Relaxed surfaces of Co9Ni2Si26 (P-3m1)

Miller indices refer to the conventional cell with roughly a = 3.8 Å, c = 39.8 Å. A slab's termination, or an adsorbate's site, needn't be the most stable one. Unless it was free, the lattice is the bulk crystal's, which may come from another functional.

A (0001) slab (9 Co, 2 Ni and 26 Si atoms), relaxed in r2SCAN:
37
Lattice="3.7668 0 0 -1.8834 3.2621 0 0 0 51.457" pbc="T T F"
Si 0 0 7.043
Si 0 2.175 8.041
Si 0 0 9.624
Co 0 2.175 10.342
Si 1.883 1.087 11.138
Si 0 2.175 12.651
Co 1.883 1.087 13.444
Si 0 0 14.149
Si 1.883 1.087 15.707
Ni 0 0 16.506
Si 0 2.175 17.316
Si 0 0 18.868
Co 0 2.175 19.577
Si 1.883 1.087 20.377
Si 0 2.175 21.896
Co 1.883 1.087 22.664
Si 0 0 23.427
Si 1.883 1.087 24.968
Co 0 0 25.728
Si 0 2.175 26.489
Si 0 0 28.03
Co 0 2.175 28.793
Si 1.883 1.087 29.561
Si 0 2.175 31.08
Co 1.883 1.087 31.88
Si 0 0 32.589
Si 1.883 1.087 34.141
Ni 0 0 34.951
Si 0 2.175 35.75
Si 0 0 37.308
Co 0 2.175 38.013
Si 1.883 1.087 38.806
Si 0 2.175 40.319
Co 1.883 1.087 41.115
Si 0 0 41.833
Si 1.883 1.087 43.415
Si 0 0 44.413

A (0001) slab with H added as an adsorbate (27 Co, 1 H, 6 Ni and 78 Si atoms), relaxed in r2SCAN with the first 99 atoms held:
112
Lattice="0 6.5242 0 -5.6501 3.2621 0 0 0 51.457" pbc="T T F"
Si 0 0 5.793
Si -1.883 3.262 5.793
Si -3.767 6.524 5.793
Si -3.767 2.175 6.791
Si 0 2.175 6.791
Si -1.883 5.437 6.791
Si 0 0 8.374
Si -1.883 3.262 8.374
Si -3.767 6.524 8.374
Co -3.767 2.175 9.092
Co 0 2.175 9.092
Co -1.883 5.437 9.092
Si -1.883 1.087 9.888
Si -3.767 4.349 9.888
Si 0 4.349 9.888
Si -3.767 2.175 11.401
Si 0 2.175 11.401
Si -1.883 5.437 11.401
Co -1.883 1.087 12.194
Co -3.767 4.349 12.194
Co 0 4.349 12.194
Si 0 0 12.899
Si -1.883 3.262 12.899
Si -3.767 6.524 12.899
Si -1.883 1.087 14.457
Si -3.767 4.349 14.457
Si 0 4.349 14.457
Ni 0 0 15.256
Ni -1.883 3.262 15.256
Ni -3.767 6.524 15.256
Si -3.767 2.175 16.066
Si 0 2.175 16.066
Si -1.883 5.437 16.066
Si 0 0 17.618
Si -1.883 3.262 17.618
Si -3.767 6.524 17.618
Co -3.767 2.175 18.327
Co 0 2.175 18.327
Co -1.883 5.437 18.327
Si -1.883 1.087 19.127
Si -3.767 4.349 19.127
Si 0 4.349 19.127
Si -3.767 2.175 20.646
Si 0 2.175 20.646
Si -1.883 5.437 20.646
Co -1.883 1.087 21.414
Co -3.767 4.349 21.414
Co 0 4.349 21.414
Si 0 0 22.177
Si -1.883 3.262 22.177
Si -3.767 6.524 22.177
Si -1.883 1.087 23.718
Si -3.767 4.349 23.718
Si 0 4.349 23.718
Co 0 0 24.478
Co -1.883 3.262 24.478
Co -3.767 6.524 24.478
Si -3.767 2.175 25.239
Si 0 2.175 25.239
Si -1.883 5.437 25.239
Si 0 0 26.78
Si -1.883 3.262 26.78
Si -3.767 6.524 26.78
Co -3.767 2.175 27.543
Co 0 2.175 27.543
Co -1.883 5.437 27.543
Si -1.883 1.087 28.311
Si -3.767 4.349 28.311
Si 0 4.349 28.311
Si -3.767 2.175 29.83
Si 0 2.175 29.83
Si -1.883 5.437 29.83
Co -1.883 1.087 30.63
Co -3.767 4.349 30.63
Co 0 4.349 30.63
Si 0 0 31.339
Si -1.883 3.262 31.339
Si -3.767 6.524 31.339
Si -1.883 1.087 32.891
Si -3.767 4.349 32.891
Si 0 4.349 32.891
Ni 0 0 33.701
Ni -1.883 3.262 33.701
Ni -3.767 6.524 33.701
Si -3.767 2.175 34.5
Si 0 2.175 34.5
Si -1.883 5.437 34.5
Si 0 0 36.058
Si -1.883 3.262 36.058
Si -3.767 6.524 36.058
Co -3.767 2.175 36.763
Co 0 2.175 36.763
Co -1.883 5.437 36.763
Si -1.883 1.087 37.556
Si -3.767 4.349 37.556
Si 0 4.349 37.556
Si -3.767 2.175 39.069
Si 0 2.175 39.069
Si -1.883 5.437 39.069
Co -1.883 1.09 39.901
Co -3.764 4.348 39.901
Co -0.003 4.348 39.901
Si -1.883 3.262 40.387
Si 0 0 40.618
Si -3.767 6.524 40.618
Si -3.77 4.352 42.203
Si -5.646 7.614 42.203
Si -1.883 7.607 42.203
Si 0 0 43.21
Si -1.883 3.262 43.154
Si -3.767 6.524 43.21
H -1.883 3.262 44.648

A (0001) slab with S added as an adsorbate (27 Co, 6 Ni, 1 S and 78 Si atoms), relaxed in r2SCAN with the first 99 atoms held:
112
Lattice="0 6.5242 0 -5.6501 3.2621 0 0 0 51.457" pbc="T T F"
Si 0 0 5.793
Si -1.883 3.262 5.793
Si -3.767 6.524 5.793
Si -3.767 2.175 6.791
Si 0 2.175 6.791
Si -1.883 5.437 6.791
Si 0 0 8.374
Si -1.883 3.262 8.374
Si -3.767 6.524 8.374
Co -3.767 2.175 9.092
Co 0 2.175 9.092
Co -1.883 5.437 9.092
Si -1.883 1.087 9.888
Si -3.767 4.349 9.888
Si 0 4.349 9.888
Si -3.767 2.175 11.401
Si 0 2.175 11.401
Si -1.883 5.437 11.401
Co -1.883 1.087 12.194
Co -3.767 4.349 12.194
Co 0 4.349 12.194
Si 0 0 12.899
Si -1.883 3.262 12.899
Si -3.767 6.524 12.899
Si -1.883 1.087 14.457
Si -3.767 4.349 14.457
Si 0 4.349 14.457
Ni 0 0 15.256
Ni -1.883 3.262 15.256
Ni -3.767 6.524 15.256
Si -3.767 2.175 16.066
Si 0 2.175 16.066
Si -1.883 5.437 16.066
Si 0 0 17.618
Si -1.883 3.262 17.618
Si -3.767 6.524 17.618
Co -3.767 2.175 18.327
Co 0 2.175 18.327
Co -1.883 5.437 18.327
Si -1.883 1.087 19.127
Si -3.767 4.349 19.127
Si 0 4.349 19.127
Si -3.767 2.175 20.646
Si 0 2.175 20.646
Si -1.883 5.437 20.646
Co -1.883 1.087 21.414
Co -3.767 4.349 21.414
Co 0 4.349 21.414
Si 0 0 22.177
Si -1.883 3.262 22.177
Si -3.767 6.524 22.177
Si -1.883 1.087 23.718
Si -3.767 4.349 23.718
Si 0 4.349 23.718
Co 0 0 24.478
Co -1.883 3.262 24.478
Co -3.767 6.524 24.478
Si -3.767 2.175 25.239
Si 0 2.175 25.239
Si -1.883 5.437 25.239
Si 0 0 26.78
Si -1.883 3.262 26.78
Si -3.767 6.524 26.78
Co -3.767 2.175 27.543
Co 0 2.175 27.543
Co -1.883 5.437 27.543
Si -1.883 1.087 28.311
Si -3.767 4.349 28.311
Si 0 4.349 28.311
Si -3.767 2.175 29.83
Si 0 2.175 29.83
Si -1.883 5.437 29.83
Co -1.883 1.087 30.63
Co -3.767 4.349 30.63
Co 0 4.349 30.63
Si 0 0 31.339
Si -1.883 3.262 31.339
Si -3.767 6.524 31.339
Si -1.883 1.087 32.891
Si -3.767 4.349 32.891
Si 0 4.349 32.891
Ni 0 0 33.701
Ni -1.883 3.262 33.701
Ni -3.767 6.524 33.701
Si -3.767 2.175 34.5
Si 0 2.175 34.5
Si -1.883 5.437 34.5
Si 0 0 36.058
Si -1.883 3.262 36.058
Si -3.767 6.524 36.058
Co -3.767 2.175 36.763
Co 0 2.175 36.763
Co -1.883 5.437 36.763
Si -1.883 1.087 37.556
Si -3.767 4.349 37.556
Si 0 4.349 37.556
Si -3.767 2.175 39.069
Si 0 2.175 39.069
Si -1.883 5.437 39.069
Co -1.88 1.085 39.799
Co -0.016 4.324 39.991
Co -3.753 4.376 39.991
Si -1.9 3.238 40.449
Si -3.755 6.551 40.449
Si -5.644 3.258 40.602
Si -1.902 1.098 41.982
Si -0.115 4.349 42.373
Si -3.824 4.45 42.373
Si -0.127 0.073 43.139
Si -2.122 3.063 43.26
Si -3.714 6.83 43.26
S -2.998 1.731 44.856

A (0001) slab with S added as an adsorbate (27 Co, 6 Ni, 1 S and 78 Si atoms), relaxed in r2SCAN with the first 99 atoms held:
112
Lattice="0 6.5242 0 -5.6501 3.2621 0 0 0 51.457" pbc="T T F"
Si 0 0 5.793
Si -1.883 3.262 5.793
Si -3.767 6.524 5.793
Si -3.767 2.175 6.791
Si 0 2.175 6.791
Si -1.883 5.437 6.791
Si 0 0 8.374
Si -1.883 3.262 8.374
Si -3.767 6.524 8.374
Co -3.767 2.175 9.092
Co 0 2.175 9.092
Co -1.883 5.437 9.092
Si -1.883 1.087 9.888
Si -3.767 4.349 9.888
Si 0 4.349 9.888
Si -3.767 2.175 11.401
Si 0 2.175 11.401
Si -1.883 5.437 11.401
Co -1.883 1.087 12.194
Co -3.767 4.349 12.194
Co 0 4.349 12.194
Si 0 0 12.899
Si -1.883 3.262 12.899
Si -3.767 6.524 12.899
Si -1.883 1.087 14.457
Si -3.767 4.349 14.457
Si 0 4.349 14.457
Ni 0 0 15.256
Ni -1.883 3.262 15.256
Ni -3.767 6.524 15.256
Si -3.767 2.175 16.066
Si 0 2.175 16.066
Si -1.883 5.437 16.066
Si 0 0 17.618
Si -1.883 3.262 17.618
Si -3.767 6.524 17.618
Co -3.767 2.175 18.327
Co 0 2.175 18.327
Co -1.883 5.437 18.327
Si -1.883 1.087 19.127
Si -3.767 4.349 19.127
Si 0 4.349 19.127
Si -3.767 2.175 20.646
Si 0 2.175 20.646
Si -1.883 5.437 20.646
Co -1.883 1.087 21.414
Co -3.767 4.349 21.414
Co 0 4.349 21.414
Si 0 0 22.177
Si -1.883 3.262 22.177
Si -3.767 6.524 22.177
Si -1.883 1.087 23.718
Si -3.767 4.349 23.718
Si 0 4.349 23.718
Co 0 0 24.478
Co -1.883 3.262 24.478
Co -3.767 6.524 24.478
Si -3.767 2.175 25.239
Si 0 2.175 25.239
Si -1.883 5.437 25.239
Si 0 0 26.78
Si -1.883 3.262 26.78
Si -3.767 6.524 26.78
Co -3.767 2.175 27.543
Co 0 2.175 27.543
Co -1.883 5.437 27.543
Si -1.883 1.087 28.311
Si -3.767 4.349 28.311
Si 0 4.349 28.311
Si -3.767 2.175 29.83
Si 0 2.175 29.83
Si -1.883 5.437 29.83
Co -1.883 1.087 30.63
Co -3.767 4.349 30.63
Co 0 4.349 30.63
Si 0 0 31.339
Si -1.883 3.262 31.339
Si -3.767 6.524 31.339
Si -1.883 1.087 32.891
Si -3.767 4.349 32.891
Si 0 4.349 32.891
Ni 0 0 33.701
Ni -1.883 3.262 33.701
Ni -3.767 6.524 33.701
Si -3.767 2.175 34.5
Si 0 2.175 34.5
Si -1.883 5.437 34.5
Si 0 0 36.058
Si -1.883 3.262 36.058
Si -3.767 6.524 36.058
Co -3.767 2.175 36.763
Co 0 2.175 36.763
Co -1.883 5.437 36.763
Si -1.883 1.087 37.556
Si -3.767 4.349 37.556
Si 0 4.349 37.556
Si -3.767 2.175 39.069
Si 0 2.175 39.069
Si -1.883 5.437 39.069
Co -1.873 1.081 39.884
Co -3.776 4.344 39.882
Co 0 4.362 39.884
Si -5.649 3.263 40.436
Si -1.884 3.262 40.601
Si -3.767 6.524 40.601
Si -3.78 4.342 42.187
Si -0.004 4.356 42.19
Si -1.88 7.604 42.19
Si -1.889 3.26 43.168
Si -3.771 6.521 43.168
Si -0.005 6.522 43.286
S -5.644 3.266 45.277

A (0001) slab (27 Co, 6 Ni and 78 Si atoms), relaxed in HSE06+D4 with the first 99 atoms held:
111
Lattice="0 6.5242 0 -5.6501 3.2621 0 0 0 51.457" pbc="T T F"
Si 0 0 5.793
Si -1.883 3.262 5.793
Si -3.767 6.524 5.793
Si -3.767 2.175 6.791
Si 0 2.175 6.791
Si -1.883 5.437 6.791
Si 0 0 8.374
Si -1.883 3.262 8.374
Si -3.767 6.524 8.374
Co -3.767 2.175 9.092
Co 0 2.175 9.092
Co -1.883 5.437 9.092
Si -1.883 1.087 9.888
Si -3.767 4.349 9.888
Si 0 4.349 9.888
Si -3.767 2.175 11.401
Si 0 2.175 11.401
Si -1.883 5.437 11.401
Co -1.883 1.087 12.194
Co -3.767 4.349 12.194
Co 0 4.349 12.194
Si 0 0 12.899
Si -1.883 3.262 12.899
Si -3.767 6.524 12.899
Si -1.883 1.087 14.457
Si -3.767 4.349 14.457
Si 0 4.349 14.457
Ni 0 0 15.256
Ni -1.883 3.262 15.256
Ni -3.767 6.524 15.256
Si -3.767 2.175 16.066
Si 0 2.175 16.066
Si -1.883 5.437 16.066
Si 0 0 17.618
Si -1.883 3.262 17.618
Si -3.767 6.524 17.618
Co -3.767 2.175 18.327
Co 0 2.175 18.327
Co -1.883 5.437 18.327
Si -1.883 1.087 19.127
Si -3.767 4.349 19.127
Si 0 4.349 19.127
Si -3.767 2.175 20.646
Si 0 2.175 20.646
Si -1.883 5.437 20.646
Co -1.883 1.087 21.414
Co -3.767 4.349 21.414
Co 0 4.349 21.414
Si 0 0 22.177
Si -1.883 3.262 22.177
Si -3.767 6.524 22.177
Si -1.883 1.087 23.718
Si -3.767 4.349 23.718
Si 0 4.349 23.718
Co 0 0 24.478
Co -1.883 3.262 24.478
Co -3.767 6.524 24.478
Si -3.767 2.175 25.239
Si 0 2.175 25.239
Si -1.883 5.437 25.239
Si 0 0 26.78
Si -1.883 3.262 26.78
Si -3.767 6.524 26.78
Co -3.767 2.175 27.543
Co 0 2.175 27.543
Co -1.883 5.437 27.543
Si -1.883 1.087 28.311
Si -3.767 4.349 28.311
Si 0 4.349 28.311
Si -3.767 2.175 29.83
Si 0 2.175 29.83
Si -1.883 5.437 29.83
Co -1.883 1.087 30.63
Co -3.767 4.349 30.63
Co 0 4.349 30.63
Si 0 0 31.339
Si -1.883 3.262 31.339
Si -3.767 6.524 31.339
Si -1.883 1.087 32.891
Si -3.767 4.349 32.891
Si 0 4.349 32.891
Ni 0 0 33.701
Ni -1.883 3.262 33.701
Ni -3.767 6.524 33.701
Si -3.767 2.175 34.5
Si 0 2.175 34.5
Si -1.883 5.437 34.5
Si 0 0 36.058
Si -1.883 3.262 36.058
Si -3.767 6.524 36.058
Co -3.767 2.175 36.763
Co 0 2.175 36.763
Co -1.883 5.437 36.763
Si -1.883 1.087 37.556
Si -3.767 4.349 37.556
Si 0 4.349 37.556
Si -3.767 2.175 39.069
Si 0 2.175 39.069
Si -1.883 5.437 39.069
Co -1.883 1.087 39.838
Co -3.767 4.349 39.838
Co 0 4.349 39.838
Si 0 0 40.546
Si -1.883 3.262 40.546
Si -3.767 6.524 40.546
Si -1.883 1.087 42.118
Si -3.767 4.349 42.118
Si 0 4.349 42.118
Si 0 0 43.134
Si -1.883 3.262 43.134
Si -3.767 6.524 43.134

A (0001) slab with S added as an adsorbate (27 Co, 6 Ni, 1 S and 78 Si atoms), relaxed in HSE06+D4 with the first 99 atoms held:
112
Lattice="0 6.5242 0 -5.6501 3.2621 0 0 0 51.457" pbc="T T F"
Si 0 0 5.793
Si -1.883 3.262 5.793
Si -3.767 6.524 5.793
Si -3.767 2.175 6.791
Si 0 2.175 6.791
Si -1.883 5.437 6.791
Si 0 0 8.374
Si -1.883 3.262 8.374
Si -3.767 6.524 8.374
Co -3.767 2.175 9.092
Co 0 2.175 9.092
Co -1.883 5.437 9.092
Si -1.883 1.087 9.888
Si -3.767 4.349 9.888
Si 0 4.349 9.888
Si -3.767 2.175 11.401
Si 0 2.175 11.401
Si -1.883 5.437 11.401
Co -1.883 1.087 12.194
Co -3.767 4.349 12.194
Co 0 4.349 12.194
Si 0 0 12.899
Si -1.883 3.262 12.899
Si -3.767 6.524 12.899
Si -1.883 1.087 14.457
Si -3.767 4.349 14.457
Si 0 4.349 14.457
Ni 0 0 15.256
Ni -1.883 3.262 15.256
Ni -3.767 6.524 15.256
Si -3.767 2.175 16.066
Si 0 2.175 16.066
Si -1.883 5.437 16.066
Si 0 0 17.618
Si -1.883 3.262 17.618
Si -3.767 6.524 17.618
Co -3.767 2.175 18.327
Co 0 2.175 18.327
Co -1.883 5.437 18.327
Si -1.883 1.087 19.127
Si -3.767 4.349 19.127
Si 0 4.349 19.127
Si -3.767 2.175 20.646
Si 0 2.175 20.646
Si -1.883 5.437 20.646
Co -1.883 1.087 21.414
Co -3.767 4.349 21.414
Co 0 4.349 21.414
Si 0 0 22.177
Si -1.883 3.262 22.177
Si -3.767 6.524 22.177
Si -1.883 1.087 23.718
Si -3.767 4.349 23.718
Si 0 4.349 23.718
Co 0 0 24.478
Co -1.883 3.262 24.478
Co -3.767 6.524 24.478
Si -3.767 2.175 25.239
Si 0 2.175 25.239
Si -1.883 5.437 25.239
Si 0 0 26.78
Si -1.883 3.262 26.78
Si -3.767 6.524 26.78
Co -3.767 2.175 27.543
Co 0 2.175 27.543
Co -1.883 5.437 27.543
Si -1.883 1.087 28.311
Si -3.767 4.349 28.311
Si 0 4.349 28.311
Si -3.767 2.175 29.83
Si 0 2.175 29.83
Si -1.883 5.437 29.83
Co -1.883 1.087 30.63
Co -3.767 4.349 30.63
Co 0 4.349 30.63
Si 0 0 31.339
Si -1.883 3.262 31.339
Si -3.767 6.524 31.339
Si -1.883 1.087 32.891
Si -3.767 4.349 32.891
Si 0 4.349 32.891
Ni 0 0 33.701
Ni -1.883 3.262 33.701
Ni -3.767 6.524 33.701
Si -3.767 2.175 34.5
Si 0 2.175 34.5
Si -1.883 5.437 34.5
Si 0 0 36.058
Si -1.883 3.262 36.058
Si -3.767 6.524 36.058
Co -3.767 2.175 36.763
Co 0 2.175 36.763
Co -1.883 5.437 36.763
Si -1.883 1.087 37.556
Si -3.767 4.349 37.556
Si 0 4.349 37.556
Si -3.767 2.175 39.069
Si 0 2.175 39.069
Si -1.883 5.437 39.069
Co -1.885 1.088 39.758
Co -0.018 4.315 39.962
Co -3.746 4.382 39.962
Si -1.897 3.238 40.384
Si -3.752 6.548 40.384
Si -5.646 3.259 40.53
Si -1.913 1.104 41.915
Si -0.13 4.334 42.326
Si -3.818 4.47 42.326
Si -0.123 0.071 43.028
Si -2.129 3.065 43.182
Si -3.719 6.835 43.182
S -2.996 1.73 44.763
